Relaxed structures from a DFT study of these cases:
- an O vacancy near the interface of amorphous SiO2 on amorphous InGaZnO4 (model 2)
- an O vacancy with added F near the interface of amorphous SiO2 on amorphous InGaZnO4 (model 2)

They can include metastable forms and reference structures, such as a clean host or a free molecule. Learned potentials proposed many of the starting structures, and made any amorphous part.

A periodic cell (FGa20In20O150Si35Zn20, charge +1), relaxed in r2SCAN:
246
Lattice="11 0 0 0 11 0 0 0 26.7144" pbc="T T T"
O 4.762 3.078 0.033
In 10.927 8.986 0.042
In 8.393 5.816 0.138
O 6.996 1.443 0.179
O 3.389 9.001 0.211
Zn 9.007 1.17 0.262
O 7.223 3.961 0.573
Zn 10.669 3.542 0.669
O 6.689 6.949 0.736
Zn 5.836 0.227 1
O 6.651 9.488 1.013
O 9.693 10.522 1.013
Ga 2.462 10.505 1.115
O 9.637 7.759 1.25
Zn 2.554 7.524 1.262
Zn 2.295 2.538 1.734
O 3.92 6.272 1.732
O 4.16 0.046 1.795
O 1.321 9.174 1.828
O 9.51 2.399 1.853
O 0.988 4.071 2.052
O 9.061 5.312 2.135
O 1.574 0.836 2.205
In 8.416 9.216 2.259
Zn 10.656 6.568 2.364
Zn 10.524 0.709 2.472
In 7.854 3.436 2.611
In 5.702 6.67 2.591
O 1.446 6.837 2.938
O 3.485 3.309 2.972
In 2.806 5.235 3.201
O 6.567 1.992 3.386
O 7.448 7.638 3.472
Ga 4.526 10.258 3.454
O 8.918 10.808 3.556
O 6.723 5.071 3.655
Ga 1.569 8.593 3.658
O 3.47 8.774 3.726
In 0.016 3.598 3.815
O 6.327 10.185 3.792
Ga 8.465 5.976 3.871
Zn 4.776 2.393 4.022
Zn 1.889 0.852 4.323
O 0.112 1.621 4.28
O 9.109 4.062 4.44
O 4.41 6.257 4.425
O 10.045 6.741 4.437
O 3.836 0.617 4.51
Ga 7.311 0.665 4.462
O 0.848 10.015 4.648
O 1.51 4.645 5.083
Zn 6.867 8.67 5.134
Zn 10.049 0.039 5.173
Ga 5.7 5.144 5.341
Ga 3.684 7.711 5.454
O 1.756 7.779 5.548
O 4.539 3.638 5.603
O 8.63 1.315 5.673
O 5.008 8.998 5.971
Ga 2.735 3.626 6.135
In 0.215 6.324 6.144
O 6.631 6.729 6.135
O 8.319 9.554 6.098
O 6.186 0.955 6.235
O 2.3 1.812 6.248
In 9.019 3.258 6.442
O 7.013 4.22 6.417
In 4.313 0.039 6.513
Ga 1.065 9.47 6.489
O 10.956 10.976 6.944
O 3.951 6.661 7.024
O 9.523 5.315 7.127
Zn 7.861 0.377 7.324
Zn 6.126 2.685 7.264
Ga 7.712 5.792 7.339
O 2.67 9.89 7.265
Ga 0.864 1.493 7.425
O 10.859 3.024 7.454
Zn 5.537 7.731 7.5
O 10.852 8.314 7.461
Ga 9.029 8.82 7.599
O 2.783 4.1 7.904
O 8.007 2.266 8.137
O 1.056 6.085 8.188
Ga 2.959 5.95 8.371
O 8.174 7.394 8.384
O 4.415 0.626 8.572
Zn 0.053 4.478 8.743
O 8.364 10.12 8.789
Zn 3.35 2.5 8.869
O 5.379 3.062 8.998
O 5.407 8.752 9.041
O 1.676 1.445 9.082
O 7.193 5.213 9.079
Ga 0.66 7.81 9.241
In 3.522 9.71 9.177
O 2.572 7.735 9.54
Ga 8.605 2.68 9.821
O 4.168 5.747 9.804
Ga 8.718 6.145 9.83
Ga 5.652 4.641 9.938
O 0.514 9.575 10.034
Zn 9.826 10.552 10.035
O 9.976 1.491 10.147
O 9.495 4.361 10.167
O 10.325 7.058 10.238
In 7.013 8.898 10.322
In 5.269 1.308 10.442
Ga 0.701 1.987 10.53
O 3.7 2.648 10.842
O 1.055 3.819 10.801
O 7.345 2.122 11.08
Ga 3.718 7.079 11.128
O 3.505 10.61 11.051
O 7.896 7.09 11.198
O 6.101 10.597 11.305
O 8.732 9.708 11.517
Ga 2.744 3.929 11.661
In 1.579 10.125 11.745
O 5.908 4.732 11.763
O 5.333 7.858 11.842
Zn 10.586 4.636 11.943
O 0.942 1.116 12.109
O 3.006 5.695 12.238
In 9.676 7.934 12.265
O 2.734 8.277 12.263
In 7.632 0.358 12.456
Zn 6.94 3.368 12.652
O 10.833 6.292 12.82
In 6.722 6.396 12.799
In 4.413 9.635 12.758
Zn 1.498 7.067 13.203
O 0.342 9.054 13.305
O 2.617 3.436 13.429
O 6.229 1.812 13.468
O 8.125 4.691 13.493
O 10.368 3.394 13.585
O 2.471 10.503 13.787
O 8.992 0.656 13.864
In 1.022 2.084 13.938
O 8.218 7.559 13.851
O 5.65 10.46 14.163
In 3.507 5.103 14.27
O 5.319 6.256 14.415
Si 1.173 9.864 14.488
Si 9.197 4.032 14.552
Si 5.664 0.972 14.747
O 0.209 0.09 14.987
O 2.22 6.538 15.089
O 4.216 1.552 15.194
Si 9.565 10.955 15.167
O 8.314 2.991 15.427
Si 8.236 8.077 15.393
O 9.085 9.441 15.379
O 4.072 8.282 15.595
O 9.905 4.956 15.689
Si 5.349 7.285 15.712
O 1.752 2.489 15.771
O 6.665 8.173 15.799
O 1.477 8.938 15.761
O 6.638 1.106 16.041
Si 3.288 2.457 16.139
O 3.986 4.034 16.131
Si 2.576 7.804 16.069
O 9.236 0.777 16.509
Si 8.01 1.828 16.511
O 8.906 7.146 16.509
Si 9.51 5.756 17.044
O 5.121 6.287 16.962
Si 4.723 4.799 17.435
O 2.622 7.583 17.65
O 3.418 2.061 17.687
O 6.019 3.99 17.855
O 7.965 2.391 18.016
O 8.428 4.989 17.976
O 10.786 6.055 17.993
O 1.066 0.829 18.262
Si 7.473 3.823 18.552
O 3.7 4.856 18.658
Si 2.274 1.813 18.789
O 10.498 9.644 18.783
O 8.051 9.278 18.97
Si 2.619 7.915 19.236
Si 0.075 0.087 19.301
O 1.554 3.157 19.305
Si 10.929 6.446 19.572
O 2.946 9.456 19.567
O 1.202 7.409 19.796
Si 9.377 8.937 19.809
O 9.851 0.996 19.881
O 3.11 1.076 19.969
O 3.74 7.067 20.016
O 9.669 7.355 20.041
O 7.382 3.827 20.166
Si 3.842 5.471 20.165
O 0.117 5.073 20.428
Si 2.597 10.671 20.583
O 0.986 10.767 20.627
Si 1.306 3.99 20.671
O 5.285 5.216 20.772
O 2.669 4.795 21.041
O 9.581 9.787 21.212
Si 9.304 0.414 21.308
Si 6.498 4.389 21.411
F 7.194 8.859 21.354
O 7.69 0.458 21.547
O 0.997 2.912 21.834
O 3.154 10.539 22.065
O 5.82 3.189 22.278
O 7.354 5.36 22.344
Si 7.158 10.12 22.32
O 10.064 1.194 22.502
O 5.619 10.112 22.706
Si 0.235 2.164 23.044
Si 4.246 10.732 23.217
O 8.342 7.632 23.353
O 9.71 5.559 23.461
O 4.586 1.251 23.631
Si 8.169 6.037 23.562
Si 5.233 2.726 23.693
O 8.054 10.082 23.678
O 1.226 1.32 24.04
O 10.651 3.294 24.02
O 3.975 3.6 24.287
O 1.125 5.53 24.376
Si 8.777 8.8 24.377
Si 10.662 4.826 24.496
O 3.675 9.934 24.492
O 6.442 2.859 24.788
O 10.304 9.008 24.8
O 3.139 7.295 24.867
O 7.545 5.702 24.99
Si 3.87 8.64 25.426
Si 2.053 6.245 25.488
O 5.467 8.378 25.501
Si 1.149 1.31 25.665
Si 3.485 3.553 25.825
O 8.045 8.47 25.809
O 10.171 4.872 26.066
O 2.341 2.398 26.243
O 2.844 4.978 26.206
O 10.762 1.865 26.284
O 1.476 10.844 26.269
Si 6.373 2.904 26.409
O 1.201 7.071 26.596
Si 6.645 8.321 26.576

A periodic cell (FGa20In20O150Si35Zn20, charge -1), relaxed in r2SCAN:
246
Lattice="11 0 0 0 11 0 0 0 26.7144" pbc="T T T"
O 4.743 3.08 0.046
In 10.916 8.964 0.044
In 8.38 5.809 0.128
Zn 8.998 1.154 0.244
O 6.976 1.425 0.173
O 3.36 9.021 0.194
O 7.212 3.94 0.534
Zn 10.644 3.534 0.682
O 6.683 6.955 0.708
Zn 5.825 0.22 1.023
O 6.637 9.482 1.006
O 9.691 10.505 0.969
Ga 2.435 10.52 1.103
O 9.618 7.736 1.243
Zn 2.557 7.533 1.259
Zn 2.265 2.555 1.748
O 3.928 6.295 1.745
O 4.138 0.046 1.792
O 9.477 2.381 1.837
O 1.308 9.177 1.822
O 0.952 4.085 2.063
O 9.033 5.299 2.125
O 1.548 0.849 2.178
In 8.418 9.222 2.238
Zn 10.652 6.548 2.352
Zn 10.502 0.705 2.465
In 7.836 3.432 2.596
In 5.707 6.692 2.587
O 1.435 6.834 2.945
O 3.476 3.331 2.96
In 2.812 5.255 3.216
O 6.54 1.991 3.361
O 7.444 7.642 3.467
Ga 4.501 10.268 3.457
O 8.887 10.8 3.533
O 6.707 5.074 3.649
Ga 1.56 8.592 3.65
O 3.459 8.775 3.725
In 0.013 3.607 3.844
O 6.3 10.195 3.785
Ga 8.455 5.969 3.866
Zn 4.757 2.402 4.02
Zn 1.866 0.831 4.29
O 0.113 1.634 4.287
Ga 7.309 0.669 4.439
O 9.092 4.066 4.434
O 4.408 6.274 4.432
O 10.037 6.728 4.43
O 3.808 0.633 4.496
O 0.856 10.014 4.637
O 1.508 4.646 5.102
Zn 6.848 8.689 5.124
Zn 10.032 0.076 5.166
Ga 5.69 5.15 5.343
Ga 3.673 7.725 5.463
O 8.59 1.345 5.649
O 4.518 3.654 5.588
O 1.746 7.777 5.551
O 4.992 9.013 5.975
In 0.208 6.33 6.143
O 6.629 6.734 6.133
O 8.288 9.563 6.103
O 6.143 0.965 6.241
Ga 2.729 3.621 6.158
O 2.329 1.802 6.301
In 9.006 3.246 6.44
O 6.996 4.224 6.423
In 4.265 0.079 6.514
Ga 1.048 9.481 6.48
O 3.946 6.67 7.03
O 10.947 10.973 6.952
O 9.517 5.309 7.128
Zn 7.834 0.382 7.298
Zn 6.13 2.679 7.282
Ga 7.705 5.792 7.339
O 2.657 9.881 7.267
Ga 0.86 1.48 7.439
O 10.868 3.025 7.436
Zn 5.537 7.743 7.491
O 10.836 8.311 7.45
Ga 9.016 8.83 7.592
O 2.786 4.113 7.921
O 8.031 2.262 8.142
O 1.046 6.087 8.189
Ga 2.956 5.959 8.379
O 8.172 7.397 8.38
O 4.401 0.616 8.586
Zn 0.032 4.479 8.725
O 8.352 10.126 8.788
Zn 3.326 2.499 8.886
O 5.389 3.057 9.015
O 1.652 1.434 9.105
O 7.193 5.219 9.083
O 5.402 8.73 9.054
Ga 0.649 7.809 9.232
In 3.525 9.705 9.173
O 2.564 7.728 9.539
Ga 8.603 2.679 9.823
O 4.181 5.757 9.806
Ga 8.716 6.151 9.829
Ga 5.654 4.633 9.94
O 0.505 9.573 10.023
Zn 9.82 10.555 10.023
O 9.966 1.489 10.181
O 9.495 4.362 10.168
O 10.32 7.063 10.239
In 7.018 8.909 10.315
In 5.271 1.324 10.432
Ga 0.693 1.983 10.555
O 1.047 3.812 10.83
O 3.688 2.632 10.864
O 7.353 2.128 11.096
Ga 3.721 7.072 11.133
O 3.495 10.586 11.055
O 7.891 7.092 11.197
O 6.097 10.607 11.295
O 8.73 9.707 11.512
Ga 2.738 3.907 11.681
In 1.57 10.117 11.736
O 5.922 4.736 11.768
O 5.327 7.857 11.858
Zn 10.577 4.631 11.956
O 0.944 1.107 12.132
O 3.017 5.677 12.241
In 9.672 7.931 12.273
O 2.72 8.257 12.262
In 7.629 0.355 12.455
Zn 6.95 3.371 12.662
O 10.813 6.282 12.843
In 6.728 6.403 12.807
In 4.399 9.627 12.761
Zn 1.494 7.031 13.184
O 0.332 9.064 13.286
O 6.24 1.815 13.482
O 2.603 3.435 13.454
O 8.134 4.685 13.522
O 10.357 3.356 13.59
O 2.473 10.487 13.789
O 8.974 0.599 13.886
O 8.204 7.585 13.851
In 1.025 2.071 13.968
O 5.645 10.46 14.152
In 3.524 5.091 14.274
O 5.331 6.246 14.421
Si 1.168 9.851 14.478
Si 9.202 4.002 14.573
Si 5.669 0.965 14.751
O 0.213 0.079 14.991
O 2.22 6.513 15.072
O 4.224 1.551 15.199
Si 9.57 10.92 15.192
O 8.303 2.967 15.443
Si 8.234 8.064 15.416
O 9.132 9.396 15.414
O 4.064 8.273 15.562
O 9.948 4.888 15.712
Si 5.351 7.292 15.709
O 1.466 8.907 15.737
O 1.768 2.465 15.802
O 6.657 8.189 15.788
O 6.639 1.077 16.048
Si 2.572 7.783 16.045
O 3.999 4.03 16.14
Si 3.305 2.448 16.163
O 9.247 0.765 16.515
Si 8.009 1.795 16.527
O 8.866 7.045 16.464
O 5.113 6.297 16.957
Si 9.544 5.718 17.053
Si 4.749 4.804 17.433
O 2.631 7.55 17.619
O 3.473 2.063 17.707
O 6.068 4.017 17.817
O 7.948 2.351 18.032
O 8.507 4.927 18.017
O 10.833 6.069 17.959
O 1.18 0.778 18.313
Si 7.495 3.799 18.559
O 3.75 4.842 18.674
Si 2.346 1.793 18.831
O 7.982 9.125 18.802
O 10.632 9.605 18.778
Si 2.644 7.912 19.2
Si 0.18 -0.001 19.339
O 1.623 3.144 19.328
Si 10.943 6.475 19.55
O 2.975 9.461 19.475
Si 9.284 8.945 19.595
O 1.266 7.366 19.796
O 9.975 0.992 19.856
O 3.207 1.071 20.006
O 3.793 7.089 19.973
O 9.7 7.372 19.991
O 7.348 3.789 20.168
Si 3.87 5.499 20.165
O 0.132 5.073 20.385
Si 2.704 10.634 20.565
Si 1.329 4.014 20.66
O 1.1 10.749 20.699
O 5.304 5.25 20.802
O 2.685 4.838 21.037
O 9.49 9.782 21.078
Si 9.34 0.398 21.237
Si 6.488 4.37 21.418
F 6.93 9.033 21.514
O 7.745 0.573 21.569
O 1.023 2.964 21.849
O 3.442 10.376 21.957
O 5.754 3.193 22.277
O 10.126 1.16 22.449
O 7.393 5.29 22.354
Si 7.223 10.28 22.416
Si 0.229 2.176 23.012
O 5.824 10.517 23.147
O 8.268 7.634 23.335
Si 4.268 10.808 23.259
O 9.732 5.63 23.493
O 4.256 1.394 23.584
Si 8.167 6.038 23.555
Si 5.122 2.759 23.682
O 8.275 10.125 23.652
O 1.221 1.363 24.035
O 10.582 3.299 23.971
O 3.971 3.737 24.326
Si 8.817 8.768 24.347
O 1.138 5.477 24.407
Si 10.652 4.816 24.496
O 3.635 9.95 24.47
O 6.353 2.772 24.767
O 10.348 8.823 24.798
O 3.105 7.308 24.866
O 7.538 5.684 24.98
Si 3.841 8.66 25.412
Si 2.038 6.247 25.506
O 5.437 8.386 25.494
Si 1.141 1.34 25.655
O 8.024 8.513 25.773
Si 3.47 3.598 25.855
O 10.156 4.854 26.066
O 2.318 2.442 26.238
O 1.474 10.873 26.246
O 10.746 1.883 26.266
O 2.84 5.016 26.273
Si 6.345 2.876 26.391
Si 6.635 8.332 26.549
O 1.185 7.065 26.614

A periodic cell (FGa20In20O150Si35Zn20, net moment 1 μB), relaxed in r2SCAN:
246
Lattice="11 0 0 0 11 0 0 0 26.7144" pbc="T T T"
In 8.464 5.86 0.147
In 0.009 9.073 0.062
Zn 9.066 1.216 0.248
O 7.025 1.517 0.241
O 3.527 9.108 0.15
Zn 10.769 3.569 0.609
O 7.28 4.018 0.585
O 6.735 6.956 0.761
O 6.788 9.524 0.92
Zn 5.913 0.224 0.999
O 9.757 10.584 1.014
Ga 2.561 10.565 1.104
Zn 2.676 7.598 1.218
O 9.731 7.831 1.28
Zn 2.41 2.588 1.684
O 3.965 6.277 1.684
O 4.245 0.09 1.807
O 9.592 2.461 1.814
O 1.444 9.222 1.808
O 1.067 4.104 2.011
O 9.126 5.358 2.132
O 1.659 0.901 2.168
In 8.482 9.258 2.266
Zn 10.607 0.76 2.445
Zn 10.71 6.615 2.389
In 7.915 3.457 2.601
In 5.732 6.674 2.588
O 1.501 6.874 2.929
O 3.567 3.355 2.954
In 2.84 5.266 3.17
O 6.626 2.029 3.396
O 7.485 7.664 3.46
Ga 4.579 10.285 3.464
O 8.957 10.85 3.549
O 6.769 5.091 3.645
Ga 1.638 8.623 3.632
O 3.539 8.786 3.709
In 0.063 3.623 3.762
O 6.382 10.207 3.76
Ga 8.502 6.007 3.861
Zn 4.828 2.417 4.021
Zn 1.94 0.876 4.282
O 0.167 1.656 4.254
O 9.162 4.085 4.418
O 4.444 6.274 4.408
O 10.073 6.775 4.445
O 3.883 0.643 4.507
Ga 7.359 0.684 4.458
O 0.91 10.039 4.618
Zn 10.103 0.092 5.143
O 1.543 4.661 5.062
Zn 6.897 8.69 5.118
Ga 5.734 5.154 5.325
Ga 3.722 7.728 5.448
O 1.796 7.8 5.537
O 4.572 3.659 5.6
O 8.665 1.338 5.669
O 5.043 9.02 5.959
Ga 2.764 3.642 6.122
In 0.252 6.339 6.13
O 6.653 6.739 6.117
O 8.332 9.577 6.089
O 6.21 0.97 6.229
O 2.351 1.824 6.257
In 9.055 3.269 6.423
O 7.052 4.23 6.394
In 4.331 0.068 6.517
Ga 1.097 9.484 6.464
O 10.989 10.987 6.915
O 3.974 6.681 7.02
O 9.553 5.323 7.121
Zn 7.881 0.396 7.313
Zn 6.158 2.705 7.258
Ga 7.739 5.802 7.317
O 2.697 9.898 7.257
Ga 0.895 1.5 7.406
O 10.895 3.034 7.436
O 10.873 8.329 7.44
Zn 5.571 7.745 7.486
Ga 9.05 8.839 7.579
O 2.804 4.124 7.888
O 8.039 2.284 8.127
O 1.066 6.098 8.179
Ga 2.97 5.966 8.359
O 8.194 7.408 8.355
O 4.431 0.623 8.578
Zn 0.039 4.496 8.719
O 8.37 10.127 8.78
Zn 3.346 2.513 8.852
O 5.399 3.071 8.988
O 5.411 8.744 9.037
O 1.682 1.43 9.072
O 7.184 5.244 9.053
Ga 0.652 7.817 9.227
In 3.534 9.718 9.175
O 2.566 7.747 9.541
Ga 8.603 2.689 9.817
O 4.157 5.752 9.808
Ga 8.707 6.163 9.814
Ga 5.65 4.652 9.911
O 0.487 9.573 10.026
Zn 9.812 10.566 10.043
O 9.972 1.499 10.138
O 9.483 4.375 10.154
O 10.319 7.06 10.228
In 7.019 8.927 10.297
In 5.282 1.35 10.423
Ga 0.703 1.977 10.507
O 3.684 2.639 10.83
O 1.04 3.809 10.799
O 7.353 2.134 11.093
Ga 3.681 7.071 11.135
O 3.467 10.584 11.059
O 7.865 7.101 11.175
O 6.074 10.613 11.28
O 8.708 9.718 11.519
Ga 2.734 3.913 11.652
O 5.912 4.727 11.736
In 1.546 10.095 11.742
Zn 10.572 4.65 11.918
O 5.288 7.86 11.851
O 0.906 1.091 12.089
O 2.979 5.674 12.244
In 9.641 7.927 12.252
O 2.687 8.25 12.278
In 7.581 0.36 12.461
Zn 6.94 3.382 12.663
O 10.773 6.285 12.841
In 6.665 6.401 12.775
In 4.37 9.627 12.755
Zn 1.455 7.029 13.196
O 0.289 9.043 13.294
O 2.578 3.401 13.414
O 6.156 1.843 13.459
O 8.08 4.722 13.534
O 10.334 3.438 13.587
O 8.961 0.657 13.849
O 8.132 7.578 13.815
O 2.426 10.468 13.801
In 0.945 2.077 13.891
O 5.618 10.479 14.14
In 3.44 5.052 14.29
O 5.247 6.215 14.402
Si 1.122 9.83 14.488
Si 9.182 4.08 14.574
Si 5.599 0.99 14.733
O 0.154 0.051 14.99
O 2.146 6.48 15.106
O 4.138 1.51 15.211
Si 9.511 10.933 15.151
O 8.327 2.998 15.43
Si 8.121 8.077 15.356
O 8.991 9.429 15.362
O 3.983 8.234 15.608
O 1.637 2.473 15.727
O 9.882 5.009 15.724
Si 5.259 7.235 15.704
O 6.547 8.172 15.76
O 1.4 8.888 15.76
O 6.591 1.137 16.012
Si 3.163 2.392 16.138
Si 2.492 7.749 16.085
O 3.889 3.954 16.16
O 9.17 0.741 16.492
Si 7.979 1.828 16.489
O 8.725 7.134 16.492
O 5.032 6.223 16.947
Si 9.403 5.798 17.07
Si 4.669 4.727 17.439
O 3.157 1.893 17.659
O 2.535 7.527 17.668
O 5.983 3.921 17.795
O 7.944 2.346 18.004
O 8.376 4.933 17.95
O 10.57 6.281 18.086
O 0.745 0.693 18.387
Si 7.424 3.774 18.546
O 3.649 4.733 18.662
Si 1.995 1.708 18.764
O 1.318 3.109 19.2
Si 2.598 7.836 19.264
O 9.841 9.754 19.262
Si 10.85 0.009 19.568
O 3.008 9.366 19.586
Si 10.806 6.524 19.682
O 1.159 7.395 19.843
O 2.867 1.032 19.953
O 3.709 6.934 20.002
O 7.313 3.693 20.142
F 6.713 6.003 20.13
Si 3.684 5.332 20.183
O 9.945 1.12 20.351
O 10.878 5.043 20.369
O 9.681 7.425 20.441
Si 1.065 3.948 20.564
Si 9.26 8.976 20.611
O 0.949 10.459 20.642
Si 2.548 10.575 20.573
O 2.357 4.826 20.929
O 4.878 4.78 21.046
O 7.672 9.043 20.977
Si 6.508 4.71 21.178
O 0.871 2.845 21.734
Si 9.378 0.593 21.784
O 9.795 9.975 21.84
O 7.758 0.55 21.857
O 3.171 10.568 22.042
Si 7.219 10.038 22.204
O 5.626 9.928 22.305
O 6.248 3.38 22.352
O 7.243 5.549 22.394
O 10.005 1.497 22.966
Si 4.429 10.731 23.022
Si 0.415 2.279 23.164
O 4.959 1.234 23.298
O 9.602 5.044 23.42
O 8.833 7.459 23.404
Si 5.469 2.744 23.591
Si 8.255 5.944 23.573
O 7.81 9.778 23.708
O 1.379 1.265 24.013
O 0.452 3.516 24.195
O 4.095 3.469 24.166
O 0.947 6.051 24.264
Si 8.857 8.745 24.391
O 3.975 10.074 24.429
Si 10.784 4.939 24.49
O 6.552 2.84 24.817
O 3.187 7.487 24.758
O 10.294 9.265 24.854
O 7.587 5.72 25.002
Si 2.076 6.453 25.352
Si 4.009 8.759 25.364
O 5.573 8.346 25.468
Si 1.247 1.339 25.639
Si 3.538 3.611 25.673
O 8.16 8.268 25.807
O 2.817 5.05 25.856
O 10.266 4.958 26.053
O 10.831 1.891 26.214
O 2.432 2.447 26.202
O 1.568 10.883 26.263
Si 6.412 2.972 26.422
O 1.319 7.205 26.574
Si 6.734 8.295 26.556
O 4.8 3.259 26.681

A periodic cell (FGa20In20O150Si35Zn20, charge -1), relaxed in r2SCAN:
246
Lattice="11 0 0 0 11 0 0 0 26.7144" pbc="T T T"
In 8.396 5.749 0.038
In 10.993 9.05 0.066
O 3.523 9.052 0.12
Zn 9.033 1.166 0.216
O 6.991 1.448 0.175
O 7.246 3.944 0.545
Zn 10.747 3.518 0.602
O 6.758 6.886 0.771
Zn 5.89 0.124 0.902
O 6.81 9.457 0.905
O 9.748 10.571 1.009
Ga 2.565 10.517 1.081
Zn 2.67 7.566 1.202
O 9.772 7.861 1.353
Zn 2.377 2.554 1.687
O 3.969 6.259 1.69
O 4.248 0.043 1.776
O 9.561 2.425 1.8
O 1.469 9.18 1.809
O 1.041 4.08 2.004
O 9.093 5.341 2.079
O 1.651 0.855 2.15
Zn 10.724 6.556 2.338
In 8.495 9.25 2.272
Zn 10.584 0.739 2.429
In 7.906 3.446 2.58
In 5.734 6.672 2.589
O 1.498 6.833 2.943
O 3.532 3.323 2.964
In 2.847 5.245 3.17
O 6.621 2.027 3.393
Ga 4.578 10.27 3.446
O 7.474 7.653 3.47
O 6.765 5.077 3.64
Ga 1.644 8.593 3.623
O 8.942 10.831 3.555
O 3.549 8.763 3.716
In 0.062 3.607 3.767
Ga 8.505 6.001 3.816
O 6.373 10.197 3.766
Zn 4.826 2.402 4.01
Zn 1.935 0.828 4.231
O 0.182 1.641 4.247
Ga 7.373 0.676 4.431
O 9.16 4.076 4.401
O 4.444 6.257 4.416
O 10.072 6.743 4.435
O 3.872 0.63 4.48
O 0.932 10.014 4.61
Zn 10.105 0.11 5.141
O 1.543 4.637 5.074
Zn 6.885 8.688 5.117
Ga 5.743 5.143 5.32
Ga 3.726 7.718 5.45
O 1.799 7.779 5.545
O 4.576 3.647 5.593
O 8.642 1.345 5.661
O 5.035 9.014 5.975
Ga 2.773 3.619 6.122
In 0.259 6.325 6.108
O 6.65 6.729 6.132
O 8.301 9.572 6.114
O 6.179 0.964 6.238
O 2.385 1.798 6.289
In 9.044 3.249 6.405
O 7.052 4.223 6.402
In 4.301 0.08 6.503
Ga 1.096 9.475 6.452
O 10.993 10.968 6.923
O 3.973 6.679 7.033
O 9.559 5.304 7.132
Zn 7.863 0.385 7.288
Zn 6.156 2.688 7.253
Ga 7.741 5.791 7.32
O 2.692 9.888 7.261
Ga 0.901 1.479 7.404
O 10.896 3.013 7.413
O 10.873 8.32 7.442
Zn 5.572 7.744 7.489
Ga 9.054 8.837 7.58
O 2.81 4.112 7.887
O 8.047 2.272 8.131
O 1.067 6.093 8.177
Ga 2.969 5.948 8.357
O 8.209 7.399 8.36
O 4.428 0.61 8.585
Zn 10.994 4.504 8.657
O 8.374 10.122 8.792
Zn 3.342 2.499 8.851
O 5.404 3.062 8.989
O 1.672 1.425 9.082
O 7.186 5.243 9.064
O 5.418 8.719 9.061
Ga 0.658 7.81 9.22
In 3.546 9.706 9.166
O 2.569 7.744 9.55
Ga 8.602 2.691 9.81
O 4.151 5.739 9.815
Ga 8.713 6.166 9.814
Ga 5.648 4.641 9.909
O 0.491 9.564 10.035
Zn 9.829 10.572 10.029
O 9.492 4.377 10.148
O 9.966 1.504 10.169
O 10.331 7.055 10.236
In 7.043 8.941 10.291
In 5.283 1.339 10.414
Ga 0.701 1.989 10.511
O 3.692 2.632 10.835
O 1.053 3.807 10.83
O 7.353 2.141 11.095
Ga 3.692 7.073 11.133
O 3.49 10.577 11.055
O 7.881 7.114 11.178
O 6.094 10.615 11.3
O 8.73 9.728 11.527
Ga 2.753 3.913 11.654
O 5.907 4.732 11.739
In 1.567 10.1 11.734
Zn 10.59 4.669 11.904
O 5.299 7.853 11.867
O 0.918 1.09 12.088
O 2.988 5.679 12.249
In 9.664 7.935 12.247
O 2.705 8.256 12.284
In 7.621 0.383 12.447
Zn 6.924 3.381 12.661
In 6.687 6.404 12.77
In 4.398 9.634 12.753
O 10.79 6.292 12.851
Zn 1.473 7.038 13.196
O 0.31 9.05 13.301
O 2.609 3.403 13.421
O 6.177 1.832 13.475
O 8.088 4.727 13.507
O 10.344 3.449 13.583
O 9.002 0.711 13.833
O 8.17 7.567 13.826
O 2.447 10.486 13.791
In 0.96 2.091 13.876
O 5.622 10.468 14.175
In 3.465 5.061 14.282
O 5.288 6.198 14.41
Si 1.147 9.846 14.483
Si 9.179 4.082 14.554
Si 5.614 0.984 14.751
O 0.176 0.06 14.993
O 2.184 6.497 15.107
Si 9.533 10.976 15.138
O 4.152 1.514 15.222
O 8.969 9.488 15.323
O 8.296 3.013 15.398
Si 8.185 8.089 15.359
O 4.045 8.228 15.605
O 1.641 2.474 15.717
O 9.861 4.993 15.725
Si 5.309 7.216 15.711
O 6.62 8.114 15.808
O 1.454 8.91 15.753
O 6.6 1.147 16.038
Si 3.162 2.39 16.139
Si 2.543 7.769 16.077
O 3.887 3.958 16.158
O 9.192 0.786 16.48
Si 7.989 1.857 16.484
O 8.911 7.221 16.488
O 5.078 6.203 16.952
Si 9.425 5.81 17.065
Si 4.649 4.724 17.439
O 3.155 1.904 17.66
O 2.59 7.556 17.659
O 5.929 3.884 17.858
O 8.244 5.063 17.882
O 7.989 2.429 17.986
O 10.61 6.103 18.118
O 0.725 0.757 18.396
Si 7.413 3.832 18.52
O 3.622 4.8 18.65
Si 2.002 1.723 18.784
O 1.395 3.151 19.238
O 9.909 9.697 19.164
Si 2.588 7.899 19.251
Si 10.82 0.003 19.547
O 3.019 9.415 19.575
Si 10.857 6.497 19.689
O 1.131 7.481 19.777
O 2.887 1.05 19.96
O 3.643 6.983 20.039
O 7.387 3.862 20.123
Si 3.786 5.393 20.166
O 9.852 1.03 20.346
O 9.654 7.351 20.345
O 0.119 5.098 20.486
Si 9.251 8.93 20.501
Si 1.239 3.931 20.649
O 0.94 10.489 20.605
Si 2.53 10.601 20.586
O 5.25 5.161 20.719
O 7.673 9.039 20.745
O 2.641 4.666 21.035
Si 6.513 4.425 21.377
Si 9.298 0.417 21.785
O 0.938 2.799 21.76
O 9.837 9.829 21.763
O 7.721 0.305 21.881
O 5.535 10.221 22.098
O 3.031 10.582 22.093
O 7.364 5.463 22.229
Si 7.072 9.664 22.213
O 5.902 3.217 22.264
F 6.496 8.141 22.631
O 10.01 1.373 22.909
Si 4.348 10.704 23.011
Si 0.39 2.176 23.144
O 9.585 4.958 23.392
O 8.952 7.382 23.422
O 4.702 1.195 23.544
Si 8.257 5.913 23.498
Si 5.299 2.674 23.641
O 7.877 9.756 23.728
O 1.36 1.19 24.02
O 0.395 3.413 24.186
O 4.003 3.528 24.202
O 0.945 5.942 24.282
Si 8.887 8.692 24.379
O 3.978 9.881 24.352
Si 10.754 4.849 24.467
O 6.468 2.832 24.773
O 3.193 7.339 24.809
O 7.528 5.645 24.893
O 10.315 9.226 24.868
Si 2.033 6.366 25.4
Si 4.023 8.635 25.35
O 5.582 8.244 25.503
Si 1.214 1.274 25.638
Si 3.475 3.563 25.724
O 8.203 8.15 25.809
O 10.227 4.883 26.032
O 2.733 4.974 25.984
O 10.806 1.833 26.221
O 2.395 2.377 26.222
O 1.549 10.823 26.263
Si 6.367 2.904 26.385
Si 6.774 8.217 26.548
O 1.275 7.147 26.599
O 4.76 3.178 26.691
